Relaxed structures from a DFT study of interstitial H in a stack of monoclinic HfO2(010) between W(110) electrodes with 5.6 more O per nm²

They can include metastable forms and reference structures, such as a clean host or a free molecule. Learned potentials proposed many of the starting structures, and made any amorphous part.

A periodic cell (HHf56O124W75), relaxed in HSE06:
256
Lattice="10.59 0 0 -1.6816 10.0883 0 -0.566 0.2273 30.3975" pbc="T T T"
W 8.025 2.133 0.002
W 8.163 4.816 -0.003
W 2.953 6.192 0.001
W 5.694 6.898 0.017
W 10.477 0.087 0.133
W 2.529 0.913 0.051
W 2.679 3.523 0.078
W 0.276 5.525 0.103
W 3.06 8.848 0.084
W 6.403 0.485 2.146
W 4.461 7.888 2.149
W 9.111 1.154 2.22
W 3.97 2.5 2.239
W 6.664 3.171 2.175
W 9.364 3.838 2.221
W 1.462 4.506 2.248
W 4.196 5.193 2.198
W 6.898 5.862 2.18
W -0.995 6.542 2.21
W 7.17 8.553 2.191
W 2.002 9.882 2.206
W 1.225 1.831 2.267
W 1.706 7.191 2.258
W -0.711 9.227 2.258
W 5.173 1.491 4.394
W 7.874 2.157 4.438
W 2.712 3.504 4.437
W 5.436 4.177 4.421
W 8.147 4.856 4.45
W 2.974 6.195 4.415
W 5.682 6.865 4.422
W 3.231 8.897 4.42
W 5.933 9.552 4.431
W 10.325 0.139 4.465
W 2.434 0.815 4.456
W -0.019 2.839 4.454
W 0.25 5.519 4.498
W 8.39 7.536 4.45
W 0.504 8.207 4.458
W 1.218 1.819 6.65
W 3.922 2.488 6.616
W 6.654 3.182 6.643
W 4.192 5.163 6.634
W 2.042 9.892 6.632
W 6.388 0.46 6.679
W 9.118 1.152 6.698
W 9.361 3.839 6.734
W 1.461 4.499 6.667
W 6.918 5.852 6.661
W 1.766 7.215 6.689
W 4.433 7.863 6.668
W 7.159 8.551 6.682
W -0.74 9.197 6.717
W -0.993 6.514 6.759
W 2.425 0.787 8.799
W 5.155 1.573 8.799
W 5.331 4.195 8.777
W 2.923 6.087 8.836
W 5.582 6.915 8.758
W 0.65 8.254 8.764
W 5.883 9.596 8.797
W 10.343 0.155 8.877
W 7.776 2.135 8.881
W 2.678 3.395 8.882
W 0.002 2.854 8.95
W 8.058 4.808 8.985
W 0.396 5.5 8.95
W 8.236 7.5 9.011
W 3.178 8.937 9.063
O -0.465 7.147 10.09
O 4.944 8.322 10.183
O -0.766 4.477 10.284
O 4.705 5.74 10.391
O 8.199 8.948 10.511
O 5.151 0.629 10.645
O 7.842 0.758 10.58
O -0.247 1.512 10.635
O 7.793 3.372 10.601
O 1.806 5.874 10.672
O 7.711 6.211 10.701
O 2.437 0.676 10.843
O 2.011 8.471 10.764
O 3.056 3.345 10.912
Hf 6.494 2.051 11.494
Hf 1.447 2.225 11.6
Hf 5.975 7.142 11.634
Hf 0.695 7.237 11.791
Hf 9.331 0.114 11.993
Hf 8.415 4.787 12.036
Hf 3.168 4.987 12.023
Hf 2.211 10.078 12.124
O 6.039 8.905 12.638
O 6.661 3.855 12.692
O 1.445 3.95 12.757
O 0.64 8.9 12.902
O -0.711 6.233 12.987
O 4.627 6.322 12.991
O 0.117 1.296 13.142
O 5.356 1.28 13.137
O 8.008 1.323 13.166
O 7.232 6.263 13.201
O 1.964 6.356 13.237
O 2.718 1.343 13.277
O 9.373 3.823 13.535
O 3.32 8.88 13.457
O 8.54 8.938 13.487
O 4.051 3.912 13.566
Hf 4.986 9.958 14.133
Hf 0.495 4.915 14.23
Hf 5.795 4.914 14.2
Hf -0.38 10.018 14.248
Hf 8.496 7.224 14.612
Hf 9.326 2.132 14.665
Hf 4.047 2.179 14.679
Hf 3.239 7.234 14.664
O 5.784 3.213 15.335
O 4.989 8.247 15.28
O -0.387 8.26 15.327
O 0.471 3.203 15.355
O 2.612 0.778 15.749
O 7.914 0.752 15.681
O -0.887 5.823 15.733
O 1.768 5.815 15.718
O 7.063 5.808 15.704
O -0.035 0.767 15.803
O 5.273 0.762 15.764
O 4.421 5.83 15.754
O 7.595 8.24 16.137
O 2.296 8.275 16.117
O 3.123 3.219 16.175
O 8.422 3.194 16.15
Hf 6.692 2.139 16.8
Hf 1.4 2.16 16.828
Hf 0.554 7.226 16.772
Hf 5.861 7.186 16.806
Hf 8.419 4.935 17.232
Hf 7.592 9.959 17.247
Hf 3.145 4.948 17.259
Hf 2.306 10.002 17.251
O 6.708 3.88 17.915
O 0.57 8.946 17.912
O 5.859 8.928 17.904
O 1.422 3.887 17.981
O -0.744 6.368 18.248
O 0.127 1.291 18.325
O 5.422 1.27 18.289
O 4.567 6.317 18.28
O 1.907 6.357 18.343
O 2.766 1.298 18.396
O 8.06 1.268 18.363
O 7.215 6.323 18.369
O 9.361 3.91 18.75
O 3.216 8.935 18.744
O 4.068 3.886 18.752
O 8.492 8.95 18.77
Hf 5.796 4.926 19.419
Hf 0.46 5.093 19.357
Hf -0.333 9.959 19.427
Hf 4.951 9.966 19.419
H 1.193 2.871 19.618
Hf 9.29 2.126 19.824
Hf 3.217 7.207 19.849
Hf 4.083 2.144 19.863
Hf 8.474 7.212 19.868
O 0.632 3.155 20.359
O 5.816 3.188 20.518
O -0.354 8.23 20.51
O 4.953 8.24 20.512
O 1.771 5.825 20.83
O 2.629 0.73 20.887
O 7.921 0.759 20.884
O -0.86 5.798 20.933
O 7.073 5.828 20.886
O -0.028 0.827 21.014
O 5.287 0.759 20.981
O 4.428 5.811 20.955
O 3.125 3.169 21.312
O 8.492 3.191 21.332
O 2.304 8.246 21.34
O 7.603 8.262 21.366
Hf 6.72 2.131 22.048
Hf 0.58 7.186 22.027
Hf 5.871 7.207 22.038
Hf 1.453 2.058 22.12
Hf 3.148 4.919 22.407
Hf 8.449 4.935 22.46
Hf 2.348 9.961 22.468
Hf 7.609 9.975 22.51
O 1.372 3.868 23.006
O 6.723 3.875 23.097
O 0.584 8.915 23.147
O 5.872 8.937 23.145
O 2.792 1.277 23.494
O 5.44 1.256 23.516
O -0.719 6.324 23.46
O 1.95 6.309 23.468
O 4.593 6.329 23.477
O 0.143 1.211 23.581
O 8.076 1.271 23.573
O 7.237 6.325 23.553
O 4.064 3.888 23.861
O 9.337 3.857 23.895
O 3.247 8.91 23.939
O 8.488 8.897 24.007
Hf 0.494 4.914 24.556
Hf 5.809 4.953 24.583
Hf -0.347 9.878 24.653
Hf 4.945 9.945 24.686
Hf 3.993 2.188 25.045
Hf 3.26 7.157 25.049
Hf 9.279 2.157 25.117
Hf 8.509 7.167 25.145
O 0.407 3.201 25.644
O 5.64 3.303 25.749
O 4.944 8.229 25.799
O 1.844 5.785 25.914
O -0.392 8.246 25.859
O 2.582 0.75 25.952
O 7.129 5.777 26.043
O 7.84 0.769 26.116
O -0.8 5.767 26.07
O 4.495 5.797 26.145
O 5.199 0.892 26.296
O 2.954 3.209 26.38
O 8.206 3.26 26.394
O 2.273 8.312 26.404
O -0.186 0.852 26.504
O 7.504 8.255 26.597
Hf 0.789 7.003 27.173
Hf 5.958 6.988 27.244
Hf 1.211 2.337 27.338
Hf 6.574 2.352 27.286
Hf 2.058 10.002 27.478
Hf 3.509 4.694 27.736
Hf 8.849 4.778 27.743
Hf 7.362 9.95 27.712
O -0.516 3.176 28.301
O 2.322 1.04 28.442
O 2.436 6.34 28.409
O 1.918 3.798 28.511
O -0.237 5.938 28.495
O 7.491 1.06 28.647
O 4.824 3.05 28.561
O 1.042 8.57 28.634
O 7.306 3.717 28.726
O 5.061 5.785 28.715
O 7.648 6.344 28.666
O 5.746 8.465 28.691
O -1.797 9.012 29.047
O 3.419 10.246 29.062
W -0.521 2.986 30.283
W 5.431 9.82 30.277
W 4.61 1.772 30.371
W 4.847 4.394 30.375
W 7.875 7.68 30.388
W -0.094 8.474 30.351
